Relaxed structures: P-6m2 MoC(10-10) on C2/m CoGe(001)

8 cells of MoC(10-10) on 3 of CoGe(001), with [1-21-3] along [1-30]; the film is strained by +2.5% and −4.5% in the plane and +0.5% along its normal. The learned potential PET-MAD placed the film on the substrate, for up to three pairs of terminations. DFT then relaxed up to 6 Å on each side of the interface, with the rest of the substrate held and the rest of the film rigid, and the same atoms of each slab alone.

The interface (40 C, 36 Co, 36 Ge and 40 Mo atoms), relaxed in r2SCAN+rVV10:
152
Lattice="-5.556 -5.7774 0 5.556 -5.7774 0 0 0 40.32" pbc="T T F"
Ge -0.003 -11.454 7.444
Ge -1.855 -5.676 7.444
Ge 1.849 -5.676 7.444
Ge -1.854 -8.327 8.01
Ge 1.85 -8.327 8.01
Ge -0.002 -2.55 8.01
Co -3.706 -6.962 8.194
Co -0.002 -6.962 8.194
Co 3.702 -6.962 8.194
Co -0.003 -9.524 8.735
Co -1.855 -3.747 8.735
Co 1.849 -3.747 8.735
Co -1.854 -6.162 9.801
Co 1.85 -6.162 9.801
Ge -3.706 -4.73 9.847
Ge -0.002 -4.73 9.847
Ge 3.702 -4.73 9.847
Co -0.002 -0.385 9.801
Ge -3.708 -7.647 10.447
Ge -0.004 -7.647 10.447
Ge 3.7 -7.647 10.447
Co -0.001 -9.901 11.233
Co -1.853 -4.123 11.233
Co 1.851 -4.123 11.233
Ge -1.853 -6.416 12.171
Ge 1.851 -6.416 12.171
Ge -0.001 -0.639 12.171
Ge -1.852 -9.358 12.617
Ge 1.852 -9.358 12.617
Ge 0 -3.581 12.617
Co 0 -7.932 12.83
Co -1.852 -2.154 12.83
Co 1.852 -2.154 12.83
Co 0 -10.342 13.665
Co -1.852 -4.565 13.665
Co 1.852 -4.565 13.665
Co -1.852 -6.976 14.499
Co 1.852 -6.976 14.499
Co 0 -1.198 14.499
Ge -3.704 -5.55 14.712
Ge 0 -5.55 14.712
Ge 3.704 -5.55 14.712
Ge 0 -8.476 15.193
Ge -1.852 -2.699 15.193
Ge 1.852 -2.699 15.193
Co -0.033 -10.752 16.099
Co 1.874 -4.973 16.081
Co -1.845 -4.931 16.075
Ge -1.809 -7.219 16.828
Ge 1.921 -7.184 16.945
Ge -0.092 -1.516 16.91
Ge -3.703 -4.526 17.446
Ge -0.036 -4.388 17.451
Ge 3.752 -4.331 17.507
Co 1.804 -2.935 17.487
Co 0.228 -8.708 17.665
Co -1.964 -2.924 17.768
Co -1.862 -5.436 18.531
Co 1.861 -5.255 18.527
Co -0.049 -11.295 18.568
Co -1.799 -8.051 18.973
Ge -3.799 -6.934 18.961
Ge 0.233 -6.956 19.209
Ge 3.579 -6.729 19.443
Ge -1.542 -3.52 20.111
Ge -0.345 -9.628 20.184
Ge 2.046 -3.479 20.261
Co 1.727 -8.527 20.607
Co -3.901 -5.42 20.619
Co 0.079 -1.655 20.576
Co -1.228 -5.785 20.703
Co 1.602 -5.839 20.741
C -5.333 -5.854 21.911
C -2.636 -8.702 22.048
C 0.234 -8.68 22.009
C -2.583 -5.766 21.994
C 0.148 -5.786 22.014
C 2.888 -5.769 22.115
C -2.635 -2.887 22.106
C 0.151 -2.832 22.063
Mo -1.208 -10.118 22.778
Mo -1.228 -1.431 22.846
Mo -1.223 -7.251 22.853
Mo -3.99 -7.229 22.858
Mo 1.555 -7.235 22.92
Mo -3.986 -4.318 22.899
Mo -1.212 -4.311 22.881
Mo 1.551 -4.315 22.888
C -1.224 -8.68 24.514
C -4 -5.793 24.527
C -1.224 -5.783 24.518
C 4.325 -5.771 24.498
C -1.237 -2.868 24.539
C 1.548 -2.87 24.546
C 1.548 -8.672 24.578
C 1.542 -5.762 24.556
Mo 0.156 -10.115 25.382
Mo -2.611 -7.223 25.388
Mo 0.157 -7.222 25.392
Mo 2.934 -7.211 25.402
Mo -2.618 -4.333 25.39
Mo 0.156 -4.324 25.391
Mo 2.939 -4.329 25.387
Mo 0.155 -1.435 25.386
C -2.618 -8.663 27.062
C 0.16 -8.663 27.062
C -5.396 -5.774 27.062
C -2.618 -5.774 27.062
C 0.16 -5.774 27.062
C 2.938 -5.774 27.062
C -2.618 -2.886 27.062
C 0.16 -2.886 27.062
Mo -1.231 -10.105 27.919
Mo -4.009 -7.217 27.919
Mo -1.231 -7.217 27.919
Mo 1.547 -7.217 27.919
Mo -4.009 -4.328 27.919
Mo -1.231 -4.328 27.919
Mo 1.547 -4.328 27.919
Mo -1.231 -1.439 27.919
C -1.231 -8.663 29.599
C 1.547 -8.663 29.599
C -4.009 -5.774 29.599
C -1.231 -5.774 29.599
C 1.547 -5.774 29.599
C 4.325 -5.774 29.599
C -1.231 -2.885 29.599
C 1.547 -2.885 29.599
Mo 0.158 -10.105 30.45
Mo -2.62 -7.216 30.45
Mo 0.158 -7.216 30.45
Mo 2.936 -7.216 30.45
Mo -2.62 -4.328 30.45
Mo 0.158 -4.328 30.45
Mo 2.936 -4.328 30.45
Mo 0.158 -1.439 30.45
C -2.62 -8.665 32.183
C 0.158 -8.665 32.183
C -5.398 -5.776 32.183
C -2.62 -5.776 32.183
C 0.158 -5.776 32.183
C 2.936 -5.776 32.183
C -2.62 -2.887 32.183
C 0.158 -2.887 32.183
Mo -1.232 -10.106 32.898
Mo -4.01 -7.217 32.898
Mo -1.232 -7.217 32.898
Mo 1.546 -7.217 32.898
Mo -4.01 -4.329 32.898
Mo -1.232 -4.329 32.898
Mo 1.546 -4.329 32.898
Mo -1.232 -1.44 32.898

The strained slab of P-6m2 MoC(10-10) alone (40 C and 40 Mo atoms), relaxed in r2SCAN+rVV10:
80
Lattice="-5.556 -5.7774 0 5.556 -5.7774 0 0 0 24" pbc="T T F"
C -2.61 -8.664 6.62
C 0.168 -8.664 6.62
C -5.388 -5.775 6.62
C -2.61 -5.776 6.62
C 0.168 -5.776 6.62
C 2.946 -5.776 6.62
C -2.61 -2.887 6.62
C 0.168 -2.887 6.62
Mo -1.221 -10.107 7.227
Mo -3.999 -7.218 7.227
Mo -1.221 -7.218 7.227
Mo 1.557 -7.218 7.227
Mo -3.999 -4.33 7.227
Mo -1.221 -4.33 7.227
Mo 1.557 -4.33 7.227
Mo -1.221 -1.441 7.227
C -1.22 -8.666 8.947
C 1.558 -8.666 8.947
C -3.998 -5.777 8.947
C -1.22 -5.777 8.947
C 1.558 -5.777 8.947
C 4.336 -5.777 8.947
C -1.22 -2.889 8.947
C 1.558 -2.888 8.947
Mo 0.169 -10.109 9.782
Mo -2.609 -7.22 9.782
Mo 0.169 -7.22 9.782
Mo 2.947 -7.22 9.782
Mo -2.609 -4.332 9.782
Mo 0.169 -4.332 9.782
Mo 2.947 -4.332 9.782
Mo 0.169 -1.443 9.782
C -2.608 -8.666 11.464
C 0.17 -8.666 11.464
C -5.386 -5.777 11.464
C -2.608 -5.777 11.464
C 0.17 -5.777 11.464
C 2.948 -5.777 11.464
C -2.608 -2.889 11.464
C 0.17 -2.889 11.464
Mo -1.221 -10.109 12.321
Mo -3.999 -7.22 12.321
Mo -1.221 -7.22 12.321
Mo 1.557 -7.22 12.321
Mo -3.999 -4.331 12.321
Mo -1.221 -4.331 12.321
Mo 1.557 -4.331 12.321
Mo -1.221 -1.442 12.321
C -1.221 -8.666 14.001
C 1.557 -8.666 14.001
C -3.999 -5.777 14.001
C -1.221 -5.777 14.001
C 1.557 -5.777 14.001
C 4.335 -5.777 14.001
C -1.221 -2.889 14.001
C 1.557 -2.889 14.001
Mo 0.168 -10.108 14.852
Mo -2.61 -7.219 14.852
Mo 0.168 -7.219 14.852
Mo 2.946 -7.219 14.852
Mo -2.61 -4.331 14.852
Mo 0.168 -4.331 14.852
Mo 2.946 -4.331 14.852
Mo 0.168 -1.442 14.852
C -2.609 -8.668 16.585
C 0.169 -8.668 16.585
C -5.387 -5.779 16.585
C -2.609 -5.779 16.585
C 0.169 -5.779 16.585
C 2.947 -5.779 16.585
C -2.609 -2.89 16.585
C 0.169 -2.89 16.585
Mo -1.222 -10.109 17.299
Mo -4 -7.22 17.299
Mo -1.222 -7.22 17.299
Mo 1.556 -7.22 17.299
Mo -4 -4.332 17.299
Mo -1.222 -4.332 17.299
Mo 1.556 -4.332 17.299
Mo -1.222 -1.443 17.299

The interface (40 C, 36 Co, 36 Ge and 40 Mo atoms), relaxed in r2SCAN+rVV10:
152
Lattice="-5.556 -5.7774 0 5.556 -5.7774 0 0 0 40.32" pbc="T T F"
Co 0 -9.299 7.262
Co -1.852 -3.522 7.262
Co 1.852 -3.522 7.262
Ge -3.704 -4.649 7.972
Ge 0 -4.649 7.972
Ge 3.704 -4.649 7.972
Co -1.853 -6.157 8.162
Co 1.851 -6.157 8.162
Co -0.001 -0.379 8.162
Ge -3.707 -7.561 8.735
Ge -0.003 -7.561 8.735
Ge 3.701 -7.561 8.735
Co -0.001 -9.91 9.532
Co -1.853 -4.133 9.532
Co 1.851 -4.133 9.532
Ge -1.852 -6.426 10.468
Ge 1.852 -6.426 10.468
Ge 0 -0.648 10.468
Ge -1.853 -9.381 10.874
Ge 1.851 -9.381 10.874
Ge -0.001 -3.603 10.874
Co 0.002 -7.929 11.148
Co -1.85 -2.152 11.148
Co 1.854 -2.152 11.148
Co -0.002 -10.342 11.959
Co -1.854 -4.565 11.959
Co 1.85 -4.565 11.959
Co -1.852 -6.976 12.802
Co 1.852 -6.976 12.802
Co 0 -1.198 12.802
Ge -3.704 -5.55 13.014
Ge 0 -5.55 13.014
Ge 3.704 -5.55 13.014
Ge 0 -8.476 13.495
Ge -1.852 -2.699 13.495
Ge 1.852 -2.699 13.495
Co 0 -10.747 14.364
Co -1.852 -4.969 14.364
Co 1.852 -4.969 14.364
Ge -1.852 -7.239 15.232
Ge 1.852 -7.239 15.232
Ge 0 -1.462 15.232
Ge -3.704 -4.383 15.717
Ge -0.007 -4.378 15.749
Ge 3.711 -4.377 15.749
Co -0.002 -8.746 15.897
Co -1.851 -2.968 15.897
Co 1.851 -2.958 15.913
Co 1.852 -5.363 16.734
Co 0.031 -11.165 16.779
Co -1.884 -5.387 16.78
Co 1.851 -7.768 17.522
Co -1.837 -7.808 17.604
Co -0.016 -2.031 17.607
Ge -3.705 -6.401 17.842
Ge -0.01 -6.361 17.768
Ge 3.713 -6.361 17.769
Ge 0.071 -9.312 18.259
Ge -1.923 -3.534 18.26
Ge 1.85 -3.505 18.302
Co 1.85 -5.721 19.118
Co -1.835 -5.846 19.253
Co -0.02 -0.069 19.254
Ge 1.849 -7.875 19.929
Ge -1.496 -8.001 20.067
Ge -0.363 -2.22 20.077
Ge 0.05 -5.161 20.459
Ge 3.651 -5.159 20.46
Ge -3.706 -5.319 20.593
Co 0.251 -9.378 20.804
Co -3.705 -7.625 20.836
Co -2.109 -3.6 20.805
C 0.438 -10.717 22.344
C 0.414 -7.974 22.259
C 3.282 -7.974 22.259
C -2.404 -7.877 22.298
C -2.298 -4.939 22.344
C 0.545 -2.099 22.296
C 0.459 -5.049 22.353
C 3.238 -5.049 22.353
Mo 1.848 -6.492 23.039
Mo -0.943 -9.347 23.115
Mo 1.848 -9.331 23.104
Mo -0.932 -6.476 23.069
Mo 4.628 -6.476 23.069
Mo -3.708 -6.437 23.143
Mo -0.916 -3.57 23.115
Mo 1.848 -3.562 23.089
C 1.848 -7.898 24.736
C 1.848 -5.032 24.744
C -0.943 -7.899 24.752
C -3.708 -4.987 24.793
C -0.93 -5.015 24.764
C 4.626 -5.015 24.764
C -0.917 -2.121 24.752
C 1.848 -2.125 24.783
Mo 0.453 -9.339 25.623
Mo -2.319 -6.452 25.623
Mo 0.458 -6.457 25.6
Mo 3.238 -6.457 25.6
Mo -2.312 -3.562 25.623
Mo 0.469 -3.571 25.623
Mo 3.228 -3.571 25.623
Mo 0.46 -0.675 25.623
C 0.46 -10.789 27.29
C -2.318 -7.901 27.29
C 0.46 -7.901 27.29
C 3.238 -7.901 27.29
C -2.318 -5.012 27.29
C 0.46 -5.012 27.29
C 3.238 -5.012 27.29
C 0.46 -2.123 27.29
Mo -0.931 -9.343 28.147
Mo 1.847 -9.343 28.147
Mo -3.709 -6.455 28.147
Mo -0.931 -6.455 28.147
Mo 1.847 -6.455 28.147
Mo 4.625 -6.455 28.147
Mo -0.931 -3.566 28.147
Mo 1.847 -3.566 28.147
C -0.931 -7.901 29.827
C 1.847 -7.901 29.827
C -3.709 -5.012 29.827
C -0.931 -5.012 29.827
C 1.847 -5.012 29.827
C 4.625 -5.012 29.827
C -0.931 -2.123 29.827
C 1.847 -2.123 29.827
Mo 0.458 -9.343 30.678
Mo -2.32 -6.454 30.678
Mo 0.458 -6.454 30.678
Mo 3.236 -6.454 30.678
Mo -2.32 -3.565 30.678
Mo 0.458 -3.565 30.678
Mo 3.236 -3.565 30.678
Mo 0.458 -0.677 30.678
C 0.459 -10.791 32.411
C -2.319 -7.902 32.411
C 0.459 -7.902 32.411
C 3.237 -7.902 32.411
C -2.319 -5.014 32.411
C 0.459 -5.014 32.411
C 3.237 -5.014 32.411
C 0.459 -2.125 32.411
Mo -0.932 -9.344 33.126
Mo 1.846 -9.344 33.126
Mo -3.71 -6.455 33.126
Mo -0.932 -6.455 33.126
Mo 1.846 -6.455 33.126
Mo 4.624 -6.455 33.126
Mo -0.932 -3.566 33.126
Mo 1.846 -3.566 33.126

The interface (40 C, 36 Co, 36 Ge and 40 Mo atoms), relaxed in r2SCAN+rVV10:
152
Lattice="-5.556 -5.7774 0 5.556 -5.7774 0 0 0 40.32" pbc="T T F"
Co -0.002 -9.362 7.24
Co -1.854 -3.585 7.24
Co 1.85 -3.585 7.24
Ge -0.001 -11.484 8.081
Ge -1.853 -5.706 8.081
Ge 1.851 -5.706 8.081
Ge -1.854 -8.459 8.247
Ge 1.85 -8.459 8.247
Ge -0.002 -2.682 8.247
Co -3.703 -7.076 8.828
Co 0.001 -7.076 8.828
Co 3.705 -7.076 8.828
Co -0.004 -9.485 9.536
Co -1.856 -3.708 9.536
Co 1.848 -3.708 9.536
Co -1.852 -6.141 10.45
Co 1.852 -6.141 10.45
Co 0 -0.363 10.45
Ge -3.705 -4.686 10.569
Ge -0.001 -4.686 10.569
Ge 3.703 -4.686 10.569
Ge -3.707 -7.657 11.108
Ge -0.003 -7.657 11.108
Ge 3.701 -7.657 11.108
Co 0 -9.92 11.963
Co -1.852 -4.143 11.963
Co 1.852 -4.143 11.963
Ge -1.852 -6.431 12.838
Ge 1.852 -6.431 12.838
Ge 0 -0.654 12.838
Ge -1.852 -9.358 13.319
Ge 1.852 -9.358 13.319
Ge 0 -3.581 13.319
Co 0 -7.932 13.532
Co -1.852 -2.154 13.532
Co 1.852 -2.154 13.532
Co 0 -10.342 14.367
Co -1.852 -4.565 14.367
Co 1.852 -4.565 14.367
Co -1.852 -6.976 15.201
Co 1.852 -6.976 15.201
Co 0 -1.198 15.201
Ge -3.704 -5.55 15.414
Ge 0 -5.55 15.414
Ge 3.704 -5.55 15.414
Ge 0.037 -8.471 15.904
Ge -1.852 -2.693 15.887
Ge 1.815 -2.694 15.904
Co -1.852 -4.951 16.748
Co 0.003 -10.731 16.766
Co 1.849 -4.953 16.766
Ge -1.852 -7.275 17.578
Ge 1.907 -7.248 17.684
Ge -0.054 -1.471 17.685
Ge -3.69 -4.449 18.092
Ge -0.014 -4.449 18.092
Ge 3.704 -4.408 18.099
Co -1.852 -2.969 18.348
Co -0.035 -8.686 18.382
Co 1.888 -2.909 18.382
Co 0.014 -11.142 19.182
Co -1.852 -5.517 19.159
Co 1.839 -5.364 19.182
Ge -3.829 -6.747 19.902
Ge 0.127 -6.747 19.901
Ge 0.605 -9.374 20.614
Co -1.85 -7.796 20.598
Ge 3.704 -5.511 20.591
Ge -1.852 -3.667 20.605
Ge 1.246 -3.598 20.614
Co 2.301 -7.465 20.813
Co -0.448 -1.688 20.813
C 0.996 -7.327 22.306
C 3.705 -7.348 22.298
C 3.705 -4.484 22.32
C 0.858 -1.55 22.305
C 0.914 -10.201 22.375
C -1.851 -7.323 22.356
C -1.851 -4.434 22.397
C 0.94 -4.424 22.375
Mo -0.475 -8.766 23.094
Mo -3.251 -5.88 23.076
Mo -0.451 -5.88 23.076
Mo 2.321 -5.89 23.143
Mo 5.089 -5.89 23.143
Mo 2.329 -2.989 23.094
Mo 2.315 -8.766 23.16
Mo -0.461 -2.989 23.16
C -0.462 -10.209 24.788
C -3.244 -7.322 24.76
C -0.458 -7.322 24.761
C 2.317 -7.33 24.799
C -3.243 -4.46 24.79
C -0.459 -4.46 24.79
C 2.316 -4.432 24.788
C -0.463 -1.553 24.799
Mo -1.851 -8.768 25.629
Mo 0.924 -8.774 25.641
Mo -4.627 -5.885 25.638
Mo -1.851 -5.887 25.63
Mo 0.925 -5.885 25.638
Mo 3.705 -5.881 25.643
Mo -1.851 -3.003 25.644
Mo 0.93 -2.997 25.641
C 0.928 -10.22 27.312
C -1.85 -7.331 27.312
C 0.928 -7.331 27.312
C 3.706 -7.331 27.312
C -1.85 -4.442 27.312
C 0.928 -4.442 27.312
C 3.706 -4.442 27.312
C 0.928 -1.554 27.312
Mo -0.463 -8.773 28.169
Mo 2.315 -8.773 28.169
Mo -3.241 -5.885 28.169
Mo -0.463 -5.885 28.169
Mo 2.315 -5.885 28.169
Mo 5.093 -5.885 28.169
Mo -0.463 -2.996 28.169
Mo 2.315 -2.996 28.169
C -0.463 -10.22 29.848
C -3.241 -7.331 29.848
C -0.463 -7.331 29.848
C 2.315 -7.331 29.848
C -3.241 -4.442 29.848
C -0.463 -4.442 29.848
C 2.315 -4.442 29.848
C -0.463 -1.553 29.848
Mo -1.852 -8.773 30.7
Mo 0.926 -8.773 30.7
Mo -4.63 -5.884 30.7
Mo -1.852 -5.884 30.7
Mo 0.926 -5.884 30.7
Mo 3.704 -5.884 30.7
Mo -1.852 -2.996 30.7
Mo 0.926 -2.996 30.7
C 0.926 -10.221 32.433
C -1.851 -7.333 32.433
C 0.926 -7.333 32.433
C 3.704 -7.333 32.433
C -1.851 -4.444 32.433
C 0.927 -4.444 32.433
C 3.704 -4.444 32.433
C 0.927 -1.555 32.433
Mo -0.464 -8.774 33.147
Mo 2.314 -8.774 33.147
Mo -3.242 -5.885 33.147
Mo -0.464 -5.885 33.147
Mo 2.314 -5.885 33.147
Mo 5.092 -5.885 33.147
Mo -0.464 -2.996 33.147
Mo 2.314 -2.996 33.147
